Relaxed point defects in Sc2O3 (Ia-3)

Each is one defect in a periodic cell, named by the atoms that it adds and removes. Nearby atoms may have rearranged, and its site needn't be the most stable one. Unless it was free, the lattice is the bulk crystal's, which may come from another functional.

W in place of one Sc atom (O48Sc31W, charge -1, atomic moments summing to 2 μB), loosely relaxed in r2SCAN:
80
Lattice="0 0 -9.8356 0 9.8356 0 9.8356 0 0" pbc="T T T"
Sc 7.385 7.056 -9.834
W 0.153 0.153 -9.684
Sc 2.359 2.74 -9.748
O 3.612 1.301 -8.956
O 6.299 3.636 -8.899
O 1.389 6.196 -8.913
O 8.494 8.595 -8.897
O 5.847 6.328 -8.551
O 3.965 8.462 -8.562
O 8.772 1.455 -8.543
O 0.883 3.61 -8.538
O 8.522 5.871 -8.453
O 6.195 0.924 -8.449
O 3.609 3.966 -8.43
O 1.294 8.771 -8.381
Sc 4.923 2.456 -7.738
Sc 9.818 7.349 -7.719
Sc 2.737 0.092 -7.477
Sc 2.097 4.923 -7.383
Sc 7.024 4.917 -7.375
Sc 7.719 9.832 -7.385
Sc 0.087 2.363 -7.098
Sc 4.889 7.396 -7.033
O 8.547 3.984 -6.319
O 3.624 5.858 -6.313
O 6.198 8.893 -6.318
O 1.298 0.885 -6.226
O 3.965 1.408 -6.228
O 5.857 3.526 -6.211
O 0.937 6.299 -6.201
O 8.876 8.424 -6.198
O 8.46 1.274 -5.872
O 1.408 3.609 -5.871
O 6.301 6.21 -5.856
O 3.516 8.55 -5.855
Sc 4.903 0.002 -4.944
Sc 2.454 2.098 -4.913
Sc 7.394 2.802 -4.947
Sc 0.001 4.893 -4.933
Sc 4.913 4.914 -4.925
Sc 2.463 7.026 -4.922
Sc 7.37 7.72 -4.915
Sc 9.827 9.821 -4.906
O 6.327 1.285 -3.989
O 3.525 3.626 -3.979
O 8.45 6.207 -3.977
O 1.383 8.522 -3.967
O 0.923 1.39 -3.641
O 8.891 3.521 -3.639
O 3.981 6.301 -3.627
O 5.86 8.452 -3.631
O 3.636 0.939 -3.538
O 6.21 3.982 -3.536
O 1.286 5.849 -3.512
O 8.545 8.884 -3.511
Sc 4.918 2.462 -2.813
Sc 0.003 7.384 -2.78
Sc 7.056 0.004 -2.453
Sc 7.72 4.924 -2.466
Sc 2.117 9.819 -2.489
Sc 2.801 4.89 -2.442
Sc 9.829 2.454 -2.118
Sc 4.922 7.372 -2.119
O 1.274 3.966 -1.377
O 6.205 5.861 -1.386
O 3.637 8.877 -1.415
O 8.594 0.941 -1.343
O 5.87 1.384 -1.314
O 3.983 3.517 -1.29
O 8.885 6.326 -1.291
O 0.941 8.494 -1.242
O 1.454 1.295 -1.067
O 8.422 3.639 -0.961
O 6.326 8.545 -0.953
O 3.52 6.199 -0.946
Sc 7.351 2.119 -0.019
Sc 4.893 4.905 0.001
Sc 9.82 4.93 -0.009
Sc 2.453 7.719 -0.006
Sc 4.93 9.827 -0.017

W in place of one Sc atom (O48Sc31W, atomic moments summing to 2.8 μB), relaxed in r2SCAN:
80
Lattice="0 0 -9.8356 0 9.8356 0 9.8356 0 0" pbc="T T T"
O 3.524 1.288 -8.901
O 6.307 3.63 -8.898
O 1.394 6.202 -8.898
O 8.432 8.549 -8.875
O 8.87 1.4 -8.552
O 0.936 3.525 -8.55
O 5.855 6.314 -8.549
O 3.977 8.443 -8.547
O 6.201 0.939 -8.444
O 3.625 3.975 -8.447
O 8.543 5.857 -8.445
O 1.286 8.87 -8.437
Sc 4.916 2.459 -7.727
Sc 9.833 7.367 -7.727
Sc 2.803 0.003 -7.381
Sc 7.722 0.001 -7.371
Sc 2.108 4.917 -7.379
Sc 7.023 4.919 -7.379
Sc 0.001 2.457 -7.034
Sc 4.914 7.376 -7.026
O 1.286 0.938 -6.313
O 8.545 3.98 -6.315
O 3.627 5.855 -6.313
O 6.204 8.895 -6.312
O 3.975 1.391 -6.211
O 5.854 3.525 -6.209
O 0.938 6.309 -6.207
O 8.895 8.441 -6.205
O 8.443 1.29 -5.86
O 1.391 3.626 -5.862
O 6.31 6.207 -5.858
O 3.521 8.547 -5.859
Sc -0.001 0 -4.919
Sc 4.917 0 -4.92
Sc 2.458 2.11 -4.92
Sc 7.375 2.81 -4.923
Sc -0.001 4.917 -4.92
Sc 4.917 4.918 -4.921
Sc 2.458 7.024 -4.919
Sc 7.375 7.726 -4.92
O 6.313 1.287 -3.982
O 3.525 3.629 -3.982
O 8.442 6.209 -3.979
O 1.391 8.543 -3.981
O 0.939 1.395 -3.635
O 8.894 3.526 -3.634
O 3.979 6.309 -3.63
O 5.858 8.444 -3.629
O 3.63 0.94 -3.529
O 6.207 3.979 -3.527
O 1.288 5.856 -3.525
O 8.547 8.898 -3.527
Sc 4.92 2.458 -2.815
Sc 9.831 7.378 -2.807
Sc 2.808 4.914 -2.462
Sc 7.726 4.918 -2.461
Sc 2.11 9.835 -2.471
Sc 7.03 9.833 -2.459
Sc 0 2.468 -2.114
Sc 4.918 7.377 -2.112
O 8.548 0.965 -1.404
O 1.289 3.978 -1.393
O 6.207 5.859 -1.394
O 3.631 8.895 -1.398
O 5.855 1.391 -1.292
O 3.979 3.522 -1.291
O 8.897 6.311 -1.29
O 0.963 8.434 -1.289
O 1.4 1.286 -0.967
O 8.439 3.633 -0.943
O 3.526 6.204 -0.943
O 6.31 8.547 -0.94
W 9.834 0 -0.003
Sc 7.367 2.112 -0.004
Sc 2.454 2.803 0
Sc 4.917 4.918 -0.002
Sc 9.833 4.918 -0.002
Sc 7.379 7.031 -0.005
Sc 2.467 7.723 -0.001
Sc 4.916 9.834 -0.003

W in place of one Sc atom (O48Sc31W, charge -3), loosely relaxed in r2SCAN:
80
Lattice="0 0 -9.8356 0 9.8356 0 9.8356 0 0" pbc="T T T"
Sc 7.373 7.047 -9.824
Sc 2.455 7.802 -9.772
Sc 0.254 0.125 -9.669
Sc 2.33 2.719 -9.674
O 3.77 1.411 -9.219
O 6.302 3.635 -8.918
O 1.38 6.205 -8.906
O 8.441 8.543 -8.87
O 5.811 6.349 -8.557
O 8.842 1.41 -8.549
O 0.798 3.661 -8.536
O 3.6 4.028 -8.452
O 8.491 5.84 -8.472
O 3.945 8.57 -8.494
O 6.239 0.92 -8.446
O 1.242 8.743 -8.226
W 2.569 0.363 -7.784
Sc 4.88 2.426 -7.772
Sc 9.788 7.333 -7.703
Sc 2.07 4.917 -7.389
Sc 6.999 4.906 -7.39
Sc 7.739 9.82 -7.391
Sc 0.159 2.335 -7.124
Sc 4.858 7.427 -7.005
O 1.306 0.78 -6.258
O 3.993 1.327 -6.293
O 8.523 3.997 -6.323
O 3.603 5.825 -6.311
O 6.219 8.883 -6.325
O 5.839 3.514 -6.222
O 0.917 6.274 -6.188
O 8.858 8.39 -6.171
O 8.479 1.272 -5.868
O 6.285 6.201 -5.859
O 1.38 3.594 -5.846
O 3.618 8.429 -5.682
Sc 2.48 2.059 -4.996
Sc 7.394 2.795 -4.97
Sc 4.902 9.809 -4.964
Sc 4.9 4.894 -4.935
Sc 9.818 4.88 -4.934
Sc 2.459 6.996 -4.904
Sc 7.361 7.705 -4.91
Sc 0.003 9.799 -4.913
O 6.331 1.283 -4.004
O 3.519 3.599 -4.009
O 8.437 6.194 -3.975
O 1.39 8.515 -3.948
O 0.936 1.389 -3.684
O 8.874 3.513 -3.651
O 3.642 0.937 -3.562
O 3.983 6.261 -3.612
O 5.878 8.435 -3.63
O 6.205 3.972 -3.548
O 1.273 5.83 -3.501
O 8.559 8.87 -3.51
Sc 4.914 2.449 -2.812
Sc 0.017 7.383 -2.776
Sc 2.129 0.001 -2.466
Sc 7.067 0.015 -2.464
Sc 7.707 4.917 -2.469
Sc 2.808 4.882 -2.423
Sc 0 2.451 -2.142
Sc 4.915 7.366 -2.122
O 8.581 0.965 -1.397
O 1.267 3.994 -1.379
O 6.201 5.852 -1.4
O 3.674 8.887 -1.434
O 5.909 1.387 -1.326
O 4.009 3.551 -1.327
O 8.866 6.34 -1.3
O 0.964 8.468 -1.25
O 1.416 1.352 -1.108
O 8.421 3.647 -0.972
O 6.354 8.535 -0.983
O 3.51 6.227 -0.933
Sc 7.393 2.1 -0.019
Sc 4.878 4.906 -0.01
Sc 9.826 4.952 -0.032
Sc 4.972 9.801 -0.013

W in place of one Sc atom (O48Sc31W, charge -2, atomic moments summing to 1 μB), loosely relaxed in r2SCAN:
80
Lattice="0 0 -9.8356 0 9.8356 0 9.8356 0 0" pbc="T T T"
Sc 7.383 7.044 -9.818
Sc 2.479 7.737 -9.81
Sc 0.186 0.104 -9.702
Sc 2.34 2.709 -9.65
O 3.751 1.358 -9.156
O 6.314 3.641 -8.9
O 1.394 6.215 -8.903
O 8.456 8.554 -8.869
O 5.818 6.355 -8.551
O 8.863 1.415 -8.539
O 0.815 3.661 -8.523
O 8.516 5.86 -8.452
O 3.913 8.583 -8.5
O 6.246 0.932 -8.43
O 3.61 4.013 -8.438
O 1.281 8.781 -8.319
Sc 4.897 2.453 -7.754
W 2.584 0.381 -7.703
Sc 9.812 7.353 -7.706
Sc 2.086 4.921 -7.374
Sc 7.017 4.918 -7.376
Sc 7.748 9.833 -7.376
Sc 0.15 2.368 -7.094
Sc 4.865 7.43 -7.001
O 3.972 1.354 -6.28
O 8.54 3.995 -6.314
O 3.616 5.832 -6.304
O 6.226 8.891 -6.322
O 1.32 0.799 -6.241
O 5.852 3.516 -6.212
O 0.929 6.285 -6.188
O 8.888 8.413 -6.176
O 8.491 1.277 -5.856
O 6.293 6.209 -5.853
O 1.398 3.601 -5.835
O 3.624 8.439 -5.678
Sc 7.405 2.799 -4.953
Sc 4.912 9.81 -4.954
Sc 2.487 2.085 -4.942
Sc 4.915 4.903 -4.922
Sc 9.829 4.89 -4.924
Sc 2.47 6.999 -4.893
Sc 7.373 7.71 -4.91
Sc -0.001 9.804 -4.887
O 6.34 1.285 -3.993
O 3.532 3.603 -3.989
O 8.447 6.199 -3.971
O 1.393 8.518 -3.943
O 0.952 1.39 -3.663
O 8.893 3.513 -3.637
O 3.992 6.261 -3.6
O 5.885 8.436 -3.627
O 3.653 0.938 -3.546
O 6.217 3.974 -3.537
O 1.284 5.828 -3.489
O 8.565 8.875 -3.505
Sc 4.932 2.451 -2.796
Sc 0.023 7.374 -2.775
Sc 7.071 0.015 -2.46
Sc 7.721 4.916 -2.462
Sc 2.142 9.83 -2.464
Sc 2.817 4.87 -2.414
Sc 0.014 2.451 -2.123
Sc 4.936 7.361 -2.121
O 8.586 0.958 -1.384
O 1.282 3.973 -1.36
O 6.21 5.849 -1.39
O 3.674 8.875 -1.402
O 5.912 1.382 -1.306
O 4.016 3.536 -1.304
O 8.879 6.336 -1.29
O 0.987 8.454 -1.244
O 1.427 1.314 -1.068
O 8.434 3.644 -0.958
O 6.365 8.532 -0.975
O 3.525 6.212 -0.925
Sc 7.401 2.108 -0.004
Sc -0.001 4.947 -0.022
Sc 4.897 4.897 -0.002
Sc 5.001 9.796 -0.001

W in place of one Sc atom (O48Sc31W, charge +2, atomic moments summing to 0.9 μB), loosely relaxed in r2SCAN:
80
Lattice="0 0 -9.8356 0 9.8356 0 9.8356 0 0" pbc="T T T"
O 6.311 3.633 -8.889
O 1.389 6.23 -8.887
O 8.484 8.552 -8.896
O 3.36 1.194 -8.756
O 8.893 1.393 -8.55
O 0.927 3.544 -8.554
O 5.845 6.324 -8.552
O 3.962 8.485 -8.521
O 6.178 0.946 -8.448
O 3.628 3.933 -8.444
O 8.541 5.869 -8.435
O 1.387 8.944 -8.389
Sc 4.948 2.486 -7.703
Sc 9.822 7.352 -7.716
W 2.816 0 -7.377
Sc 7.726 -0.001 -7.38
Sc 2.116 4.917 -7.38
Sc 7.033 4.918 -7.379
Sc 4.945 7.35 -7.052
Sc 9.821 2.485 -7.044
O 1.387 0.894 -6.368
O 8.541 3.968 -6.322
O 3.627 5.902 -6.315
O 6.178 8.889 -6.311
O 3.962 1.35 -6.235
O 5.845 3.514 -6.205
O 0.927 6.291 -6.205
O 8.893 8.443 -6.208
O 3.359 8.642 -5.998
O 8.484 1.283 -5.864
O 1.389 3.606 -5.871
O 6.311 6.203 -5.869
Sc 4.966 0.03 -4.896
Sc 2.466 2.134 -4.887
Sc 7.388 2.805 -4.92
Sc 4.92 4.928 -4.917
Sc 9.824 4.905 -4.917
Sc 2.411 6.995 -4.904
Sc 7.381 7.713 -4.922
Sc 9.821 9.813 -4.896
O 6.317 1.28 -3.991
O 3.531 3.635 -3.979
O 8.445 6.206 -3.978
O 1.408 8.54 -3.979
O 0.95 1.392 -3.654
O 8.891 3.518 -3.636
O 3.966 6.323 -3.639
O 5.852 8.452 -3.637
O 3.641 0.938 -3.54
O 6.204 3.975 -3.533
O 1.287 5.852 -3.533
O 8.555 8.898 -3.529
Sc 4.923 2.466 -2.804
Sc 9.831 7.37 -2.797
Sc 2.12 0.001 -2.463
Sc 7.039 0 -2.461
Sc 2.807 4.916 -2.462
Sc 7.72 4.919 -2.461
Sc 9.832 2.466 -2.126
Sc 4.921 7.37 -2.12
O 8.556 0.939 -1.393
O 1.287 3.984 -1.389
O 6.203 5.861 -1.39
O 3.639 8.899 -1.383
O 5.851 1.386 -1.285
O 3.967 3.512 -1.283
O 8.892 6.316 -1.287
O 0.951 8.444 -1.269
O 1.407 1.294 -0.945
O 8.445 3.63 -0.946
O 3.529 6.202 -0.945
O 6.315 8.555 -0.93
Sc 9.821 0.023 -0.026
Sc 7.382 2.123 -0.001
Sc 2.411 2.838 -0.02
Sc 4.92 4.909 -0.006
Sc 9.823 4.929 -0.004
Sc 7.389 7.03 -0.004
Sc 2.467 7.704 -0.033
Sc 4.964 9.807 -0.026

W in place of one Sc atom (O48Sc31W, charge +3), relaxed in HSE06:
80
Lattice="0 0 -9.8356 0 9.8356 0 9.8356 0 0" pbc="T T T"
Sc 2.5 2.848 -9.781
Sc 2.516 7.706 -9.833
O 8.543 8.623 -9.085
O 3.556 1.305 -8.9
O 6.32 3.626 -8.906
O 1.379 6.266 -8.89
O 9.082 1.291 -8.627
O 5.852 6.319 -8.56
O 6.265 0.947 -8.458
O 0.937 3.557 -8.532
O 8.538 5.917 -8.454
O 3.919 8.452 -8.541
O 1.209 9.083 -8.547
O 3.629 3.988 -8.438
Sc 4.936 2.478 -7.717
Sc 9.83 7.319 -7.708
Sc 2.12 4.938 -7.359
Sc 7.025 4.935 -7.369
Sc 7.705 0.004 -7.321
Sc 2.846 0.056 -7.338
Sc 0.056 2.5 -6.99
Sc 4.898 7.365 -7.028
O 1.304 0.938 -6.282
O 8.557 3.982 -6.321
O 3.619 5.868 -6.298
O 8.885 8.454 -6.269
O 6.208 8.903 -6.325
O 3.987 1.399 -6.208
O 5.867 3.539 -6.218
O 0.93 6.322 -6.211
O 8.451 1.297 -5.919
O 6.296 6.215 -5.871
O 3.516 8.558 -5.856
O 1.399 3.63 -5.85
Sc -0.001 -0.001 -4.921
Sc 2.478 2.12 -4.901
Sc 7.365 2.81 -4.938
Sc 4.917 4.918 -4.92
Sc 9.834 4.918 -4.92
Sc 2.468 7.026 -4.903
Sc 7.355 7.714 -4.939
Sc 4.917 9.835 -4.92
O 6.317 1.278 -3.985
O 3.538 3.619 -3.97
O 8.434 6.205 -3.99
O 1.383 8.539 -3.921
O 0.947 1.381 -3.571
O 8.903 3.513 -3.629
O 3.966 6.296 -3.622
O 5.846 8.435 -3.632
O 8.528 8.898 -3.559
O 3.626 0.932 -3.517
O 6.214 3.967 -3.542
O 1.277 5.853 -3.519
Sc 9.777 7.334 -2.851
Sc 4.934 2.47 -2.812
Sc 2.809 4.899 -2.472
Sc 7.713 4.898 -2.481
Sc 2.13 9.832 -2.521
Sc 6.985 9.778 -2.503
Sc 0.004 2.519 -2.132
Sc 4.897 7.357 -2.124
O 1.296 3.919 -1.386
O 6.204 5.847 -1.403
O 3.567 8.887 -1.383
O 8.623 0.751 -1.294
O 5.915 1.384 -1.299
O 3.981 3.517 -1.28
O 8.897 6.279 -1.308
O 0.752 8.544 -1.214
O 8.453 3.568 -0.952
O 3.512 6.209 -0.935
O 6.278 8.529 -0.94
O 1.29 1.211 -0.754
Sc 7.334 6.986 -0.06
Sc 4.916 -0.001 -0.003
W 9.833 0.001 -0.002
Sc 7.317 2.13 -0.007
Sc 4.917 4.918 -0.002
Sc 9.833 4.917 -0.002

W in place of one Sc atom (O48Sc31W, charge +2, atomic moments summing to 1 μB), relaxed in HSE06:
80
Lattice="0 0 -9.8356 0 9.8356 0 9.8356 0 0" pbc="T T T"
Sc 2.48 2.828 -9.8
O 8.521 8.609 -9
O 3.541 1.296 -8.904
O 6.316 3.627 -8.901
O 1.384 6.241 -8.893
O 8.997 1.314 -8.612
O 5.855 6.318 -8.556
O 6.24 0.945 -8.452
O 0.933 3.542 -8.541
O 8.54 5.903 -8.451
O 3.931 8.448 -8.544
O 1.225 8.998 -8.524
O 3.623 3.98 -8.445
Sc 4.926 2.47 -7.723
Sc 0.001 7.338 -7.715
Sc 2.827 0.037 -7.357
Sc 2.114 4.928 -7.367
Sc 7.024 4.932 -7.371
Sc 7.712 9.833 -7.34
Sc 0.036 2.48 -7.01
Sc 4.902 7.369 -7.027
O 1.296 0.933 -6.296
O 8.552 3.979 -6.322
O 3.62 5.863 -6.303
O 6.207 8.899 -6.319
O 3.979 1.392 -6.214
O 5.862 3.534 -6.217
O 0.935 6.317 -6.211
O 8.889 8.449 -6.243
O 8.447 1.294 -5.906
O 1.391 3.624 -5.858
O 6.299 6.214 -5.866
O 3.515 8.553 -5.859
Sc 4.916 0 -4.92
Sc 9.834 0 -4.921
Sc 2.469 2.115 -4.911
Sc 7.368 2.811 -4.935
Sc 4.917 4.917 -4.92
Sc 9.834 4.917 -4.92
Sc 2.465 7.025 -4.905
Sc 7.364 7.72 -4.93
O 6.317 1.282 -3.982
O 3.533 3.62 -3.976
O 8.442 6.21 -3.982
O 1.386 8.542 -3.934
O 0.944 1.385 -3.597
O 8.898 3.518 -3.63
O 3.971 6.301 -3.624
O 5.854 8.443 -3.627
O 3.626 0.937 -3.521
O 6.213 3.972 -3.537
O 1.281 5.856 -3.519
O 8.537 8.901 -3.544
Sc 4.931 2.466 -2.813
Sc 9.797 7.354 -2.831
Sc 2.121 0.001 -2.5
Sc 2.81 4.903 -2.469
Sc 7.719 4.907 -2.473
Sc 7.006 9.798 -2.483
Sc 9.833 2.498 -2.125
Sc 4.907 7.365 -2.118
O 1.294 3.932 -1.39
O 6.21 5.855 -1.395
O 3.593 8.89 -1.388
O 8.608 0.837 -1.316
O 5.902 1.387 -1.297
O 3.978 3.516 -1.285
O 8.9 6.293 -1.3
O 0.836 8.521 -1.228
O 8.449 3.594 -0.947
O 3.517 6.208 -0.939
O 6.292 8.538 -0.937
O 1.313 1.226 -0.84
Sc 4.917 0 -0.002
W 9.834 0 -0.003
Sc 7.336 2.122 -0.001
Sc -0.001 4.917 -0.002
Sc 4.916 4.917 -0.003
Sc 7.353 7.007 -0.04
Sc 2.497 7.713 -0.004

W in place of one Sc atom (O48Sc31W, charge +1, atomic moments summing to 2 μB), loosely relaxed in HSE06:
80
Lattice="0 0 -9.8356 0 9.8356 0 9.8356 0 0" pbc="T T T"
Sc 7.357 2.11 -9.827
Sc 2.465 2.813 -9.822
O 3.536 1.296 -8.903
O 6.313 3.624 -8.9
O 1.384 6.233 -8.898
O 8.46 8.581 -8.921
O 8.935 1.332 -8.568
O 5.853 6.315 -8.55
O 0.933 3.535 -8.546
O 3.94 8.447 -8.546
O 1.238 8.968 -8.495
O 6.217 0.944 -8.446
O 3.622 3.98 -8.449
O 8.54 5.878 -8.449
Sc 4.92 2.466 -7.726
Sc 9.825 7.358 -7.73
Sc 2.819 0.027 -7.371
Sc 2.107 4.925 -7.376
Sc 7.021 4.925 -7.375
Sc 7.716 9.831 -7.353
Sc 0.02 2.467 -7.02
Sc 4.904 7.373 -7.027
O 1.293 0.935 -6.305
O 8.548 3.978 -6.317
O 3.62 5.859 -6.307
O 6.202 8.894 -6.313
O 3.976 1.391 -6.214
O 5.858 3.531 -6.213
O 0.933 6.315 -6.214
O 8.892 8.443 -6.221
O 8.449 1.294 -5.878
O 1.391 3.626 -5.861
O 6.302 6.211 -5.863
O 3.517 8.55 -5.862
Sc 4.917 0 -4.92
Sc 9.835 0 -4.92
Sc 2.464 2.113 -4.916
Sc 7.375 2.81 -4.927
Sc -0.001 4.917 -4.92
Sc 4.916 4.918 -4.92
Sc 2.459 7.024 -4.914
Sc 7.369 7.723 -4.924
O 6.316 1.285 -3.979
O 3.531 3.624 -3.978
O 8.443 6.209 -3.98
O 1.386 8.541 -3.963
O 0.942 1.392 -3.62
O 8.9 3.52 -3.626
O 3.975 6.304 -3.627
O 5.856 8.443 -3.626
O 3.631 0.941 -3.528
O 6.213 3.976 -3.533
O 1.286 5.857 -3.524
O 8.54 8.899 -3.535
Sc 4.928 2.461 -2.814
Sc 9.814 7.369 -2.82
Sc 2.117 0.004 -2.488
Sc 2.812 4.91 -2.466
Sc 7.727 4.91 -2.465
Sc 7.014 9.808 -2.47
Sc 0.009 2.477 -2.111
Sc 4.913 7.369 -2.114
O 1.293 3.957 -1.391
O 6.211 5.855 -1.392
O 3.615 8.891 -1.394
O 8.595 0.867 -1.346
O 5.892 1.389 -1.294
O 3.98 3.52 -1.29
O 8.9 6.3 -1.295
O 0.899 8.502 -1.273
O 1.373 1.254 -0.919
O 8.449 3.601 -0.942
O 3.52 6.21 -0.941
O 6.298 8.54 -0.938
Sc 4.916 -0.001 -0.003
W 9.834 0 -0.003
Sc 4.917 4.918 -0.002
Sc 9.834 4.918 -0.003
Sc 7.368 7.022 -0.018
Sc 2.476 7.725 -0.014

W in place of one Sc atom (O48Sc31W, atomic moments summing to 2.9 μB), loosely relaxed in HSE06:
80
Lattice="0 0 -9.8356 0 9.8356 0 9.8356 0 0" pbc="T T T"
Sc 2.454 2.808 -9.83
O 3.523 1.289 -8.904
O 6.307 3.627 -8.901
O 1.391 6.205 -8.9
O 8.439 8.547 -8.88
O 8.875 1.395 -8.551
O 0.933 3.526 -8.547
O 8.541 5.857 -8.451
O 5.856 6.311 -8.547
O 3.978 8.446 -8.545
O 6.205 0.937 -8.444
O 3.624 3.979 -8.446
O 1.285 8.876 -8.443
Sc 4.914 2.457 -7.738
Sc 9.834 7.372 -7.733
Sc 2.806 0.005 -7.385
Sc 7.73 -0.001 -7.374
Sc 2.102 4.916 -7.38
Sc 7.021 4.92 -7.381
Sc 0.006 2.453 -7.03
Sc 4.917 7.379 -7.025
O 1.289 0.932 -6.314
O 8.544 3.978 -6.316
O 3.624 5.857 -6.31
O 6.209 8.899 -6.308
O 3.978 1.389 -6.215
O 5.854 3.526 -6.214
O 0.936 6.308 -6.211
O 8.896 8.441 -6.207
O 8.444 1.294 -5.86
O 1.389 3.624 -5.86
O 6.307 6.21 -5.857
O 3.522 8.543 -5.861
Sc 9.834 0 -4.922
Sc 2.456 2.101 -4.925
Sc 7.378 2.815 -4.921
Sc 4.916 4.917 -4.919
Sc 9.834 4.918 -4.921
Sc 2.455 7.022 -4.917
Sc 7.377 7.732 -4.918
Sc 4.915 9.834 -4.92
O 6.31 1.292 -3.98
O 3.523 3.624 -3.984
O 8.445 6.211 -3.979
O 1.387 8.543 -3.98
O 0.937 1.391 -3.633
O 8.899 3.527 -3.628
O 3.979 6.31 -3.628
O 5.857 8.446 -3.626
O 3.624 0.937 -3.531
O 6.208 3.978 -3.53
O 1.29 5.855 -3.526
O 8.544 8.901 -3.527
Sc 4.915 2.458 -2.815
Sc 9.829 7.381 -2.81
Sc 2.816 4.918 -2.458
Sc 7.729 4.918 -2.461
Sc 2.105 9.834 -2.465
Sc 7.027 9.83 -2.456
Sc 0 2.463 -2.107
Sc 4.918 7.377 -2.105
O 8.547 0.96 -1.398
O 1.294 3.977 -1.392
O 6.21 5.857 -1.393
O 3.63 8.898 -1.394
O 5.856 1.39 -1.297
O 3.976 3.523 -1.293
O 8.899 6.308 -1.294
O 0.957 8.441 -1.289
O 1.395 1.288 -0.961
O 8.442 3.63 -0.941
O 3.527 6.21 -0.938
O 6.308 8.545 -0.937
Sc 4.917 0.001 -0.002
W 9.834 0 -0.003
Sc 7.369 2.104 -0.003
Sc 0.001 4.917 -0.003
Sc 4.916 4.917 -0.004
Sc 7.379 7.028 -0.009
Sc 2.463 7.731 -0.002

W in place of one Sc atom (O48Sc31W, charge -1, atomic moments summing to 2.1 μB), relaxed in HSE06:
80
Lattice="0 0 -9.8356 0 9.8356 0 9.8356 0 0" pbc="T T T"
Sc 2.359 2.738 -9.751
Sc 7.382 7.049 -9.834
W 0.13 0.13 -9.707
O 3.609 1.302 -8.954
O 6.296 3.632 -8.901
O 1.386 6.2 -8.912
O 8.483 8.587 -8.885
O 3.969 8.462 -8.56
O 6.2 0.925 -8.451
O 8.779 1.443 -8.54
O 0.883 3.609 -8.536
O 8.523 5.875 -8.455
O 5.845 6.322 -8.548
O 3.603 3.964 -8.434
O 1.297 8.779 -8.394
Sc 4.92 2.455 -7.743
Sc 9.821 7.36 -7.722
Sc 2.737 0.086 -7.478
Sc 2.094 4.921 -7.383
Sc 7.022 4.918 -7.377
Sc 7.722 9.834 -7.381
Sc 0.085 2.361 -7.1
Sc 4.891 7.397 -7.03
O 8.542 3.985 -6.318
O 3.621 5.86 -6.31
O 6.201 8.896 -6.313
O 1.301 0.884 -6.229
O 3.963 1.403 -6.234
O 5.859 3.528 -6.215
O 0.936 6.297 -6.205
O 8.88 8.429 -6.197
O 8.462 1.278 -5.868
O 1.403 3.604 -5.873
O 6.299 6.213 -5.856
O 3.519 8.543 -5.853
Sc 4.902 0 -4.944
Sc 2.454 2.094 -4.917
Sc 7.396 2.807 -4.945
Sc -0.001 4.894 -4.935
Sc 4.912 4.914 -4.924
Sc 2.461 7.023 -4.919
Sc 7.371 7.725 -4.916
Sc 9.829 9.826 -4.906
O 6.32 1.289 -3.991
O 3.527 3.622 -3.978
O 8.451 6.21 -3.978
O 1.381 8.524 -3.963
O 0.925 1.387 -3.637
O 8.895 3.524 -3.635
O 3.982 6.3 -3.624
O 5.859 8.452 -3.628
O 3.632 0.937 -3.54
O 6.212 3.983 -3.538
O 1.289 5.847 -3.516
O 8.544 8.887 -3.511
Sc 4.918 2.461 -2.815
Sc 0.003 7.383 -2.788
Sc 7.049 0.004 -2.454
Sc 7.724 4.922 -2.466
Sc 2.115 9.822 -2.478
Sc 2.807 4.893 -2.44
Sc 9.833 2.456 -2.115
Sc 4.921 7.373 -2.113
O 8.586 0.953 -1.353
O 1.277 3.97 -1.375
O 6.209 5.86 -1.386
O 3.639 8.881 -1.408
O 5.873 1.382 -1.313
O 3.984 3.52 -1.295
O 8.886 6.326 -1.293
O 0.953 8.484 -1.25
O 1.443 1.298 -1.058
O 8.429 3.641 -0.958
O 6.325 8.545 -0.951
O 3.524 6.202 -0.942
Sc 7.36 2.116 -0.016
Sc 4.893 4.903 -0.002
Sc 9.825 4.932 -0.008
Sc 2.456 7.722 -0.004
Sc 4.931 9.83 -0.012
